Relaxed structures from a DFT study of Al substituting for Sc at the coincidence interface of Al3Sc(111) with Ti(0001)

They can include metastable forms and reference structures, such as a clean host or a free molecule. Learned potentials proposed many of the starting structures, and made any amorphous part.

A periodic cell (Al55Sc17Ti48), relaxed in r2SCAN with the first 24 atoms held:
120
Lattice="8.6688 5.0049 0 -8.6688 5.0049 0 -2.8896 1.6683 23.6332" pbc="T T T"
Ti -2.883 1.686 19.965
Ti -1.45 4.169 19.965
Ti -8.686 6.691 19.965
Ti -5.773 6.691 19.965
Ti -2.906 6.691 19.965
Ti 0.006 6.691 19.965
Ti 2.873 6.691 19.965
Ti -4.34 9.174 19.965
Ti 1.44 9.174 19.965
Ti -4.34 4.182 20.167
Ti 1.44 4.182 20.167
Ti -1.45 9.187 20.167
Al -2.848 3.321 22.355
Al -0.052 3.321 22.355
Al -10.119 5.904 22.355
Al -4.34 5.904 22.355
Al 1.44 5.904 22.355
Al -5.738 8.326 22.355
Al -2.941 8.326 22.355
Al 0.041 8.326 22.355
Al 2.838 8.326 22.355
Sc -7.229 5.851 22.47
Sc -1.45 5.851 22.47
Sc 4.329 5.851 22.47
Al 1.44 2.494 1.129
Al -8.658 5.025 1.131
Al -5.8 5.025 1.13
Al -2.879 5.025 1.128
Al -0.021 5.026 1.127
Al 2.901 5.026 1.127
Al 5.758 5.026 1.126
Al -1.449 7.498 1.126
Al 4.33 7.498 1.126
Sc -1.45 2.513 1.151
Sc -4.34 7.518 1.151
Sc 1.44 7.518 1.15
Al -1.449 0.849 3.525
Al -5.786 3.347 3.526
Al -2.891 3.346 3.519
Al -0.006 3.347 3.525
Al 2.888 3.347 3.525
Sc -7.228 5.851 3.519
Al -4.338 5.853 3.525
Sc -1.449 5.851 3.501
Al 1.44 5.855 3.519
Sc 4.331 5.85 3.501
Al -2.896 8.351 3.519
Al -0.001 8.351 3.525
Al -2.89 1.683 5.879
Al -0.004 1.681 5.901
Al -7.227 4.181 5.9
Sc -4.343 4.186 5.915
Al -1.448 4.179 5.88
Sc 1.442 4.176 5.914
Al 4.332 4.179 5.88
Al -5.782 6.685 5.901
Al -2.895 6.687 5.88
Al 0.001 6.686 5.879
Al 2.882 6.687 5.879
Sc -1.442 9.191 5.915
Sc -1.49 2.538 8.23
Sc -4.294 7.543 8.229
Sc 1.442 7.471 8.229
Al -4.359 2.545 8.286
Al -2.929 5.019 8.286
Al 0.014 4.982 8.286
Al 2.872 4.983 8.286
Al 5.814 5.019 8.287
Al -1.426 7.551 8.286
Al 1.443 2.482 8.357
Al -8.643 5.033 8.357
Al -5.81 5.033 8.358
Sc -1.447 5.849 10.556
Sc 4.334 5.849 10.556
Al -1.41 0.832 10.662
Al 0.029 3.32 10.662
Al 2.856 3.32 10.662
Al -5.789 3.385 10.663
Al -2.976 3.394 10.671
Al -4.375 5.837 10.662
Al 1.442 5.753 10.671
Al -7.226 5.851 10.721
Al -2.808 8.398 10.67
Al 0.005 8.389 10.663
Ti -1.504 2.542 12.877
Ti -4.282 7.548 12.876
Ti 1.441 7.453 12.879
Ti -4.366 2.529 13.045
Ti -8.665 5.018 12.993
Ti -5.789 5.017 12.993
Ti -2.922 5.032 13.046
Ti -0.002 4.98 13.046
Ti 2.886 4.98 13.046
Ti -7.227 7.51 12.991
Ti -1.418 7.533 13.044
Ti -2.863 10.035 13.047
Ti -8.694 6.699 15.226
Ti -5.76 6.698 15.227
Ti 1.442 9.161 15.228
Ti -2.883 1.699 15.281
Ti -1.458 4.163 15.28
Ti -2.903 6.705 15.28
Ti 0.017 6.684 15.281
Ti 2.865 6.684 15.28
Ti -4.326 9.168 15.28
Ti -4.353 4.192 15.358
Ti 1.442 4.165 15.358
Ti -1.431 9.197 15.359
Ti -1.443 2.507 17.635
Ti -4.347 7.512 17.635
Ti 1.44 7.524 17.635
Ti -4.338 2.543 17.742
Ti -5.759 5 17.732
Ti -2.919 4.998 17.741
Ti 0.022 5 17.743
Ti 2.858 5.001 17.741
Ti -7.229 7.545 17.731
Ti -1.452 7.548 17.742
Ti -2.869 10.002 17.744
Ti -0.028 10.005 17.731

A periodic cell (Al55Sc17Ti48), relaxed in r2SCAN with the first 24 atoms held:
120
Lattice="8.6688 5.0049 0 -8.6688 5.0049 0 -2.8896 1.6683 23.6332" pbc="T T T"
Ti -2.883 1.686 19.965
Ti -1.45 4.169 19.965
Ti -8.686 6.691 19.965
Ti -5.773 6.691 19.965
Ti -2.906 6.691 19.965
Ti 0.006 6.691 19.965
Ti 2.873 6.691 19.965
Ti -4.34 9.174 19.965
Ti 1.44 9.174 19.965
Ti -4.34 4.182 20.167
Ti 1.44 4.182 20.167
Ti -1.45 9.187 20.167
Al -2.848 3.321 22.355
Al -0.052 3.321 22.355
Al -10.119 5.904 22.355
Al -4.34 5.904 22.355
Al 1.44 5.904 22.355
Al -5.738 8.326 22.355
Al -2.941 8.326 22.355
Al 0.041 8.326 22.355
Al 2.838 8.326 22.355
Sc -7.229 5.851 22.47
Sc -1.45 5.851 22.47
Sc 4.329 5.851 22.47
Al 1.439 2.491 1.123
Al -8.657 5.026 1.125
Al -5.8 5.025 1.119
Al -2.877 5.025 1.125
Al -0.022 5.025 1.123
Al 2.9 5.024 1.12
Al 5.758 5.027 1.124
Al -1.45 7.498 1.119
Sc 1.44 7.518 1.15
Al 4.331 7.497 1.123
Sc -1.45 2.513 1.172
Sc -4.339 7.518 1.15
Al -1.449 0.85 3.536
Al -5.785 3.343 3.514
Al -2.889 3.345 3.537
Al -0.008 3.346 3.537
Al 2.888 3.342 3.515
Sc -7.225 5.848 3.491
Sc 4.327 5.848 3.49
Al -4.336 5.854 3.514
Sc -1.449 5.853 3.489
Al 1.438 5.854 3.514
Al -2.898 8.353 3.514
Al 0 8.353 3.514
Al -2.858 1.7 5.933
Al -0.039 1.7 5.933
Al -1.448 4.141 5.931
Al -7.24 4.181 5.87
Sc -4.367 4.197 5.884
Sc 1.471 4.198 5.883
Al 4.344 4.181 5.87
Al -5.788 6.695 5.87
Al -2.899 6.673 5.871
Al 0.003 6.672 5.87
Al 2.893 6.694 5.87
Sc -1.447 9.155 5.884
Sc -4.338 7.52 8.231
Sc 1.444 7.519 8.229
Al -4.295 2.536 8.256
Al 1.4 2.535 8.257
Al -8.707 5.041 8.254
Al -5.761 5.004 8.255
Al -2.888 4.973 8.255
Al -0.007 4.97 8.255
Al 2.867 5.004 8.254
Al 5.815 5.041 8.254
Al -1.447 7.546 8.255
Al -1.447 2.513 8.388
Sc -7.196 5.836 10.545
Sc 4.303 5.835 10.545
Sc -1.447 5.884 10.544
Al -5.731 3.371 10.645
Al 2.837 3.372 10.645
Al -4.332 5.796 10.644
Al 1.438 5.796 10.646
Al -2.846 8.385 10.643
Al -0.047 8.384 10.645
Al -2.935 3.373 10.667
Al 0.042 3.373 10.666
Al 7.222 5.801 10.666
Ti -1.447 2.513 12.831
Ti -4.337 7.518 12.835
Ti 1.442 7.518 12.838
Ti -5.753 5.001 13.03
Ti 2.861 5.001 13.03
Ti -1.446 7.551 13.028
Ti -4.332 2.522 13.053
Ti -8.678 5.018 13.052
Ti -2.893 5.01 13.053
Ti 0.001 5.008 13.053
Ti -7.23 7.526 13.052
Ti -2.884 10.022 13.053
Ti -2.866 1.696 15.275
Ti -1.446 4.152 15.276
Ti -8.697 6.702 15.275
Ti -5.756 6.697 15.26
Ti -2.914 6.705 15.258
Ti 0.018 6.704 15.26
Ti 2.861 6.697 15.259
Ti -4.341 9.16 15.259
Ti 1.448 9.16 15.259
Ti -4.337 4.185 15.38
Ti 1.443 4.185 15.379
Ti -1.446 9.189 15.378
Ti -1.45 2.512 17.632
Ti -4.339 7.516 17.629
Ti 1.44 7.516 17.629
Ti -4.34 2.543 17.745
Ti -5.76 5.001 17.742
Ti -2.919 5.001 17.744
Ti 0.021 5 17.746
Ti 2.863 5.001 17.741
Ti -7.228 7.547 17.746
Ti -1.45 7.545 17.741
Ti -2.869 10.004 17.746
Ti -0.029 10.004 17.745

A periodic cell (Al54Sc18Ti48), relaxed in r2SCAN with the first 24 atoms held:
120
Lattice="8.6688 5.0049 0 -8.6688 5.0049 0 -2.8896 1.6683 23.6332" pbc="T T T"
Ti -2.883 1.686 19.965
Ti -1.45 4.169 19.965
Ti -8.686 6.691 19.965
Ti -5.773 6.691 19.965
Ti -2.906 6.691 19.965
Ti 0.006 6.691 19.965
Ti 2.873 6.691 19.965
Ti -4.34 9.174 19.965
Ti 1.44 9.174 19.965
Ti -4.34 4.182 20.167
Ti 1.44 4.182 20.167
Ti -1.45 9.187 20.167
Al -2.848 3.321 22.355
Al -0.052 3.321 22.355
Al -10.119 5.904 22.355
Al -4.34 5.904 22.355
Al 1.44 5.904 22.355
Al -5.738 8.326 22.355
Al -2.941 8.326 22.355
Al 0.041 8.326 22.355
Al 2.838 8.326 22.355
Sc -7.229 5.851 22.47
Sc -1.45 5.851 22.47
Sc 4.329 5.851 22.47
Sc -1.45 2.513 1.147
Al 1.44 2.492 1.12
Al -8.657 5.026 1.121
Al -5.801 5.026 1.12
Al -2.878 5.026 1.121
Al -0.022 5.026 1.12
Al 2.901 5.026 1.121
Al 5.757 5.026 1.12
Sc -4.34 7.518 1.147
Al -1.45 7.497 1.119
Sc 1.44 7.518 1.147
Al 4.33 7.497 1.12
Al -1.45 0.849 3.512
Al -5.786 3.347 3.513
Al -2.891 3.346 3.513
Al -0.007 3.347 3.513
Al 2.888 3.346 3.513
Sc -7.229 5.85 3.487
Al -4.339 5.854 3.512
Sc -1.449 5.85 3.488
Al 1.44 5.854 3.512
Sc 4.33 5.851 3.488
Al -2.897 8.352 3.513
Al -0.002 8.351 3.513
Al -2.891 1.682 5.868
Al -0.006 1.682 5.868
Al -7.228 4.179 5.868
Sc -4.338 4.183 5.892
Al -1.448 4.179 5.868
Sc 1.441 4.183 5.892
Al 4.331 4.179 5.868
Al -5.781 6.687 5.867
Al -2.896 6.687 5.868
Al -0.001 6.687 5.867
Al 2.883 6.687 5.868
Sc -1.448 9.188 5.892
Sc -1.447 2.515 8.233
Sc -4.338 7.52 8.233
Sc 1.442 7.521 8.233
Al -4.338 2.537 8.261
Al 1.441 2.537 8.261
Al -5.765 5.007 8.26
Al -2.909 5.007 8.259
Al 0.014 5.007 8.26
Al 2.87 5.008 8.259
Al 5.793 5.007 8.26
Al -1.448 7.542 8.261
Al -0.02 10.012 8.259
Sc -7.226 5.851 10.543
Sc -1.447 5.851 10.543
Sc 4.332 5.851 10.543
Al -5.735 3.375 10.659
Al -2.939 3.375 10.659
Al 0.044 3.375 10.659
Al 2.839 3.375 10.66
Al -4.337 5.797 10.659
Al 1.442 5.798 10.658
Al 7.221 5.797 10.659
Al -2.846 8.38 10.659
Al -0.05 8.38 10.66
Ti -1.448 2.513 12.849
Ti -4.339 7.517 12.849
Ti 1.441 7.519 12.849
Ti -4.337 2.528 13.05
Ti -7.227 7.532 13.049
Ti -1.448 7.533 13.05
Ti -0.014 10.015 13.05
Ti -5.771 5.009 13.05
Ti -2.904 5.009 13.05
Ti 0.009 5.009 13.051
Ti 2.875 5.01 13.05
Ti -2.881 10.014 13.05
Ti -2.869 1.695 15.269
Ti -1.447 4.153 15.269
Ti -8.697 6.701 15.268
Ti -5.759 6.7 15.27
Ti -2.918 6.701 15.268
Ti 0.021 6.701 15.269
Ti 2.862 6.701 15.268
Ti -4.337 9.158 15.268
Ti 1.442 9.158 15.269
Ti -4.337 4.185 15.38
Ti 1.442 4.184 15.38
Ti -1.447 9.19 15.38
Ti -1.45 2.511 17.634
Ti -4.34 7.516 17.635
Ti 1.44 7.516 17.635
Ti -4.34 2.542 17.745
Ti -5.759 5 17.746
Ti -2.918 5 17.744
Ti 0.02 5 17.746
Ti 2.861 5 17.744
Ti -7.23 7.547 17.745
Ti -1.45 7.547 17.745
Ti -2.87 10.005 17.746
Ti -0.029 10.005 17.744

A slab (Al55Sc17Ti48, net moment 13 μB), relaxed in r2SCAN with the first 24 atoms held:
120
Lattice="8.6688 5.0049 0 -8.6688 5.0049 0 0 0 34.34" pbc="T T F"
Ti -2.883 1.686 13.433
Ti -0.016 1.686 13.433
Ti 2.897 1.686 13.433
Ti -1.449 4.169 13.433
Ti 4.33 4.169 13.433
Ti -2.906 6.691 13.433
Ti 0.007 6.691 13.433
Ti 2.873 6.691 13.433
Ti 1.44 9.174 13.433
Ti -4.339 4.182 13.634
Ti 1.44 4.182 13.634
Ti 7.22 4.182 13.634
Al -1.449 0.899 15.823
Al -2.848 3.321 15.823
Al -0.051 3.321 15.823
Al 2.932 3.321 15.823
Al 5.728 3.321 15.823
Al -4.339 5.904 15.823
Al 1.44 5.904 15.823
Al 0.042 8.326 15.823
Al 2.839 8.326 15.823
Sc 1.44 0.845 15.938
Sc -1.449 5.85 15.938
Sc 4.33 5.85 15.938
Ti -0.008 0.008 6.523
Ti -4.338 2.519 6.523
Ti -1.448 2.513 6.495
Ti 1.441 2.518 6.523
Ti 4.331 2.513 6.496
Ti -5.779 5.013 6.524
Ti -2.898 5.013 6.523
Ti 0 5.013 6.524
Ti 2.882 5.013 6.523
Ti 5.78 5.013 6.524
Ti -1.449 7.523 6.523
Ti 1.441 7.518 6.496
Ti -2.891 1.681 8.725
Ti -0.006 1.681 8.724
Ti 2.888 1.681 8.725
Ti -7.228 4.179 8.725
Ti -1.449 4.179 8.725
Ti 4.331 4.179 8.725
Ti -2.895 6.685 8.724
Ti -0.002 6.686 8.725
Ti 2.884 6.686 8.725
Ti -4.339 4.183 8.77
Ti 1.441 4.183 8.77
Ti 7.22 4.183 8.77
Ti -1.449 2.512 11.129
Ti 4.331 2.512 11.129
Ti 1.441 7.517 11.129
Ti -4.338 2.548 11.214
Ti 1.441 2.548 11.215
Ti -5.752 4.996 11.215
Ti -2.924 4.996 11.215
Ti 0.027 4.996 11.215
Ti 2.854 4.996 11.215
Ti 5.807 4.997 11.215
Ti 8.634 4.996 11.215
Ti -1.448 7.553 11.214
Al -2.879 1.69 18.225
Al -0.02 1.69 18.226
Al 2.902 1.691 18.221
Sc -4.34 4.183 18.247
Al -1.45 4.164 18.224
Sc 1.44 4.183 18.247
Al 4.329 4.162 18.221
Sc 7.219 4.183 18.248
Al -2.91 6.695 18.223
Al 0.011 6.696 18.222
Al 2.869 6.695 18.223
Al 1.439 9.166 18.22
Al -0.009 0.013 20.618
Al -4.341 2.52 20.616
Sc -1.451 2.517 20.609
Al 1.439 2.52 20.616
Sc 4.328 2.517 20.587
Al -5.785 5.019 20.612
Al -2.897 5.02 20.617
Al -0.005 5.02 20.617
Al 2.882 5.019 20.613
Al 5.774 5.019 20.617
Al -1.451 7.525 20.613
Sc 1.439 7.522 20.587
Al -1.453 0.851 22.997
Sc 1.433 0.855 22.98
Al -5.79 3.352 22.971
Al -2.897 3.354 22.994
Al -0.008 3.354 22.995
Al 2.885 3.352 22.971
Al 5.77 3.353 22.971
Al -4.341 5.86 22.973
Sc -1.452 5.852 22.981
Al 1.437 5.86 22.972
Sc 4.33 5.861 22.98
Al -0.005 8.358 22.971
Sc -4.393 4.219 25.302
Sc 1.483 4.219 25.303
Sc -1.454 9.141 25.306
Al -2.894 1.694 25.446
Al -0.015 1.692 25.445
Al 2.847 1.691 25.368
Al -7.253 4.22 25.365
Al -1.453 4.182 25.443
Al 4.344 4.22 25.367
Al -2.885 6.664 25.367
Al -0.022 6.662 25.367
Al 2.914 6.697 25.366
Sc 4.325 2.528 27.667
Sc 1.434 7.533 27.665
Al -0.014 0.059 27.771
Al -4.314 2.512 27.771
Al 1.404 2.514 27.777
Al -2.876 5.01 27.777
Al -0.032 5.01 27.77
Al -5.846 5.065 27.823
Al 2.934 5.063 27.831
Al 5.772 5.061 27.772
Al -1.456 7.47 27.835
Al -1.452 2.523 27.889

A slab (Al55Sc17Ti48, net moment 11.1 μB), relaxed in r2SCAN with the first 24 atoms held:
120
Lattice="8.6688 5.0049 0 -8.6688 5.0049 0 0 0 34.34" pbc="T T F"
Ti -2.883 1.686 13.433
Ti -0.016 1.686 13.433
Ti 2.897 1.686 13.433
Ti -1.449 4.169 13.433
Ti 4.33 4.169 13.433
Ti -2.906 6.691 13.433
Ti 0.007 6.691 13.433
Ti 2.873 6.691 13.433
Ti 1.44 9.174 13.433
Ti -4.339 4.182 13.634
Ti 1.44 4.182 13.634
Ti 7.22 4.182 13.634
Al -1.449 0.899 15.823
Al -2.848 3.321 15.823
Al -0.051 3.321 15.823
Al 2.932 3.321 15.823
Al 5.728 3.321 15.823
Al -4.339 5.904 15.823
Al 1.44 5.904 15.823
Al 0.042 8.326 15.823
Al 2.839 8.326 15.823
Sc 1.44 0.845 15.938
Sc -1.449 5.85 15.938
Sc 4.33 5.85 15.938
Al -5.744 4.99 4.634
Ti 1.509 2.454 6.423
Ti -4.355 2.586 6.412
Ti -8.588 4.985 6.423
Ti -2.966 4.992 6.414
Ti -4.385 7.445 6.388
Ti 1.481 7.594 6.388
Ti -1.421 2.497 6.543
Ti 0.012 5.007 6.473
Ti 5.791 5.004 6.473
Ti 2.889 5.033 6.559
Ti -1.464 7.506 6.559
Ti -5.774 5.009 7.027
Ti 0.075 1.633 8.69
Ti -1.433 4.229 8.697
Ti 1.401 4.165 8.741
Ti 4.38 4.157 8.69
Ti 7.215 4.224 8.742
Ti -2.962 6.638 8.69
Ti 5.742 6.647 8.695
Ti 0.041 6.654 8.69
Ti 2.892 6.765 8.69
Ti 2.888 1.814 8.875
Ti -4.205 4.104 8.9
Ti 1.325 9.116 8.875
Ti -1.456 2.516 11.103
Ti 4.356 2.528 11.134
Ti 1.44 7.487 11.134
Ti -4.334 2.528 11.219
Ti 1.423 2.552 11.214
Ti -5.743 4.992 11.226
Ti -2.905 5.003 11.219
Ti 0.028 4.995 11.22
Ti 2.858 4.981 11.198
Ti 5.808 4.997 11.22
Ti 8.621 5.01 11.214
Ti -1.433 7.558 11.198
Al -2.876 1.691 18.223
Al -0.022 1.691 18.225
Al 2.903 1.691 18.222
Sc -4.339 4.183 18.25
Al -1.45 4.16 18.222
Sc 1.44 4.183 18.249
Al 4.33 4.16 18.22
Sc 7.219 4.182 18.249
Al -2.911 6.696 18.222
Al 0.013 6.696 18.222
Al 2.868 6.696 18.223
Al 1.439 9.165 18.221
Al -0.009 0.013 20.617
Al -4.34 2.52 20.617
Sc -1.451 2.517 20.595
Al 1.438 2.521 20.617
Sc 4.329 2.517 20.59
Al -5.784 5.019 20.615
Al -2.896 5.018 20.617
Al -0.005 5.018 20.616
Al 2.881 5.019 20.616
Al 5.775 5.019 20.617
Al -1.45 7.526 20.615
Sc 1.439 7.522 20.59
Al -1.452 0.853 22.983
Sc 1.433 0.855 22.986
Al 2.879 3.349 22.97
Al -5.782 3.35 22.966
Al -2.894 3.352 22.983
Al -0.008 3.352 22.983
Al 5.77 3.358 22.968
Al -4.336 5.853 22.969
Sc -1.452 5.85 22.988
Al 1.433 5.854 22.967
Sc 4.332 5.859 22.987
Al -0.005 8.363 22.967
Sc -4.356 4.197 25.298
Sc 1.447 4.198 25.298
Sc 7.215 4.175 25.299
Al 2.851 1.678 25.366
Al -7.24 4.221 25.361
Al 4.332 4.22 25.363
Al -2.879 6.673 25.364
Al -0.03 6.673 25.362
Al 2.908 6.685 25.363
Al -2.873 1.702 25.478
Al -0.035 1.702 25.475
Al -1.453 4.16 25.477
Al 1.47 2.453 27.72
Sc 4.323 2.527 27.657
Al -8.598 5.035 27.716
Al 5.686 5.031 27.72
Al -2.86 5.096 27.721
Al -0.052 5.097 27.717
Sc 1.434 7.532 27.654
Al 4.286 7.458 27.719
Al -5.789 5.028 27.826
Al 2.875 5.028 27.828
Al -1.455 7.536 27.827

A slab (Al55Sc17Ti48, net moment 13.1 μB), relaxed in r2SCAN with the first 24 atoms held:
120
Lattice="8.6688 5.0049 0 -8.6688 5.0049 0 0 0 34.34" pbc="T T F"
Ti -2.883 1.686 13.433
Ti -0.016 1.686 13.433
Ti 2.897 1.686 13.433
Ti -1.449 4.169 13.433
Ti 4.33 4.169 13.433
Ti -2.906 6.691 13.433
Ti 0.007 6.691 13.433
Ti 2.873 6.691 13.433
Ti 1.44 9.174 13.433
Ti -4.339 4.182 13.634
Ti 1.44 4.182 13.634
Ti 7.22 4.182 13.634
Al -1.449 0.899 15.823
Al -2.848 3.321 15.823
Al -0.051 3.321 15.823
Al 2.932 3.321 15.823
Al 5.728 3.321 15.823
Al -4.339 5.904 15.823
Al 1.44 5.904 15.823
Al 0.042 8.326 15.823
Al 2.839 8.326 15.823
Sc 1.44 0.845 15.938
Sc -1.449 5.85 15.938
Sc 4.33 5.85 15.938
Ti -0.008 0.008 6.526
Ti -4.338 2.519 6.526
Ti -1.448 2.512 6.498
Ti 1.441 2.518 6.526
Ti 4.331 2.513 6.497
Ti -5.778 5.012 6.527
Ti -2.898 5.012 6.526
Ti 0.001 5.013 6.526
Ti 2.882 5.012 6.526
Ti 5.78 5.013 6.526
Ti -1.449 7.523 6.525
Ti 1.441 7.518 6.498
Ti -2.891 1.681 8.726
Ti -0.005 1.68 8.726
Ti 2.888 1.681 8.726
Ti -7.228 4.179 8.727
Ti -1.449 4.179 8.726
Ti 4.33 4.179 8.726
Ti -2.895 6.685 8.725
Ti -0.002 6.686 8.726
Ti 2.884 6.685 8.726
Ti -4.339 4.182 8.774
Ti 1.441 4.183 8.772
Ti 7.22 4.182 8.772
Ti -1.448 2.512 11.13
Ti 4.331 2.512 11.129
Ti 1.441 7.517 11.13
Ti -4.338 2.548 11.216
Ti 1.442 2.548 11.215
Ti -5.752 4.997 11.217
Ti -2.924 4.996 11.216
Ti 0.027 4.997 11.216
Ti 2.855 4.996 11.216
Ti 5.807 4.997 11.216
Ti 8.634 4.997 11.215
Ti -1.449 7.553 11.215
Al -2.877 1.692 18.223
Al -0.019 1.689 18.22
Al 2.903 1.692 18.222
Al -1.45 4.16 18.22
Sc 1.44 4.183 18.248
Al 4.329 4.162 18.218
Sc 7.22 4.183 18.25
Al -2.912 6.695 18.224
Al 0.01 6.695 18.219
Al 2.868 6.696 18.224
Al 1.44 9.165 18.221
Sc -4.339 4.183 18.275
Al -0.009 0.011 20.615
Al -4.341 2.523 20.635
Sc -1.448 2.515 20.588
Al 1.441 2.522 20.613
Sc 4.329 2.519 20.588
Al -5.782 5.018 20.636
Al -2.9 5.017 20.636
Al -0.005 5.016 20.613
Al 2.879 5.02 20.614
Al 5.777 5.021 20.614
Al -1.453 7.527 20.614
Sc 1.436 7.521 20.589
Al -1.463 0.852 22.977
Sc 1.409 0.869 22.965
Al 2.88 3.345 22.977
Al 5.776 3.345 22.978
Al -5.763 3.369 23.03
Al -2.918 3.367 23.03
Al -0.014 3.361 22.975
Al -4.342 5.828 23.029
Sc 4.326 5.827 22.964
Sc -1.424 5.873 22.966
Al 1.447 5.857 22.977
Al -0.001 8.367 22.977
Sc 1.432 4.192 25.314
Sc 7.215 4.194 25.316
Al -2.927 1.709 25.36
Al 0.029 1.666 25.37
Al -7.199 4.214 25.361
Al -4.344 4.194 25.424
Al -1.489 4.212 25.36
Al 4.325 4.241 25.37
Al -5.786 6.655 25.364
Al -2.903 6.659 25.363
Al -0.051 6.669 25.372
Al 2.907 6.716 25.36
Sc -1.418 2.511 27.667
Sc 4.322 2.576 27.669
Sc 1.396 7.516 27.668
Al 0.018 0.029 27.817
Al -4.346 2.535 27.777
Al 1.451 2.512 27.819
Al -5.787 5.034 27.773
Al -2.903 5.033 27.774
Al -0.039 5.033 27.809
Al 2.891 5.06 27.81
Al 5.75 5.06 27.803
Al -1.471 7.513 27.818

A slab (Al54Sc18Ti48, net moment 13.1 μB), relaxed in r2SCAN with the first 24 atoms held:
120
Lattice="8.6688 5.0049 0 -8.6688 5.0049 0 0 0 34.34" pbc="T T F"
Ti -2.883 1.686 13.433
Ti -0.016 1.686 13.433
Ti 2.897 1.686 13.433
Ti -1.449 4.169 13.433
Ti 4.33 4.169 13.433
Ti -2.906 6.691 13.433
Ti 0.007 6.691 13.433
Ti 2.873 6.691 13.433
Ti 1.44 9.174 13.433
Ti -4.339 4.182 13.634
Ti 1.44 4.182 13.634
Ti 7.22 4.182 13.634
Al -1.449 0.899 15.823
Al -2.848 3.321 15.823
Al -0.051 3.321 15.823
Al 2.932 3.321 15.823
Al 5.728 3.321 15.823
Al -4.339 5.904 15.823
Al 1.44 5.904 15.823
Al 0.042 8.326 15.823
Al 2.839 8.326 15.823
Sc 1.44 0.845 15.938
Sc -1.449 5.85 15.938
Sc 4.33 5.85 15.938
Ti -0.008 0.007 6.526
Ti -4.339 2.518 6.525
Ti -1.449 2.512 6.498
Ti 1.441 2.518 6.524
Ti 4.331 2.512 6.498
Ti -5.779 5.012 6.526
Ti -2.898 5.012 6.525
Ti 0 5.012 6.526
Ti 2.881 5.012 6.525
Ti 5.779 5.012 6.526
Ti -1.449 7.523 6.524
Ti 1.441 7.517 6.498
Ti -2.892 1.68 8.726
Ti -0.005 1.68 8.726
Ti 2.887 1.68 8.726
Ti -7.228 4.178 8.726
Ti -1.449 4.178 8.726
Ti 4.33 4.179 8.726
Ti -2.895 6.685 8.726
Ti -0.003 6.685 8.726
Ti 2.884 6.684 8.726
Ti -4.339 4.182 8.771
Ti 1.44 4.181 8.771
Ti 7.219 4.181 8.771
Ti -1.448 2.512 11.13
Ti 4.331 2.512 11.129
Ti 1.441 7.517 11.129
Ti -4.338 2.548 11.216
Ti 1.441 2.548 11.216
Ti -5.752 4.996 11.216
Ti -2.924 4.996 11.215
Ti 0.027 4.996 11.215
Ti 2.855 4.996 11.215
Ti 5.806 4.996 11.216
Ti 8.634 4.996 11.215
Ti -1.448 7.553 11.216
Al -2.878 1.691 18.222
Al -0.021 1.69 18.224
Al 2.902 1.691 18.222
Sc -4.339 4.183 18.25
Al -1.45 4.161 18.221
Sc 1.44 4.182 18.25
Al 4.329 4.161 18.221
Sc 7.219 4.182 18.25
Al -2.911 6.695 18.223
Al 0.012 6.696 18.222
Al 2.868 6.695 18.223
Al 1.44 9.166 18.221
Al -0.01 0.013 20.619
Al -4.341 2.521 20.618
Sc -1.451 2.517 20.588
Al 1.439 2.522 20.618
Sc 4.328 2.517 20.588
Al -5.784 5.018 20.619
Al -2.899 5.018 20.619
Al -0.004 5.018 20.619
Al 2.88 5.018 20.619
Al 5.775 5.018 20.619
Al -1.451 7.526 20.618
Sc 1.438 7.522 20.588
Al -1.453 0.851 22.98
Sc 1.436 0.852 22.981
Al -5.787 3.354 22.978
Al -2.897 3.354 22.979
Al -0.008 3.354 22.978
Al 2.883 3.354 22.979
Al 5.772 3.354 22.978
Al -4.343 5.856 22.979
Sc -1.453 5.857 22.981
Al 1.437 5.856 22.979
Sc 4.326 5.857 22.981
Al -0.007 8.358 22.979
Sc -4.346 4.191 25.321
Sc 1.434 4.191 25.322
Sc 7.213 4.191 25.322
Al 0.014 1.674 25.379
Al 2.855 1.673 25.379
Al -7.234 4.221 25.375
Al -1.455 4.222 25.376
Al 4.324 4.221 25.375
Al -2.876 6.68 25.378
Al -0.035 6.678 25.379
Al 2.903 6.679 25.378
Al 5.744 6.678 25.38
Sc -1.457 2.528 27.663
Sc 4.322 2.528 27.662
Sc 1.433 7.533 27.662
Al 0.016 0.041 27.835
Al 1.433 2.496 27.836
Al -5.82 5.046 27.83
Al -2.874 5.046 27.835
Al -0.04 5.046 27.83
Al 2.906 5.047 27.835
Al 5.739 5.046 27.831
Al -1.457 7.5 27.835
Al 4.323 7.501 27.836
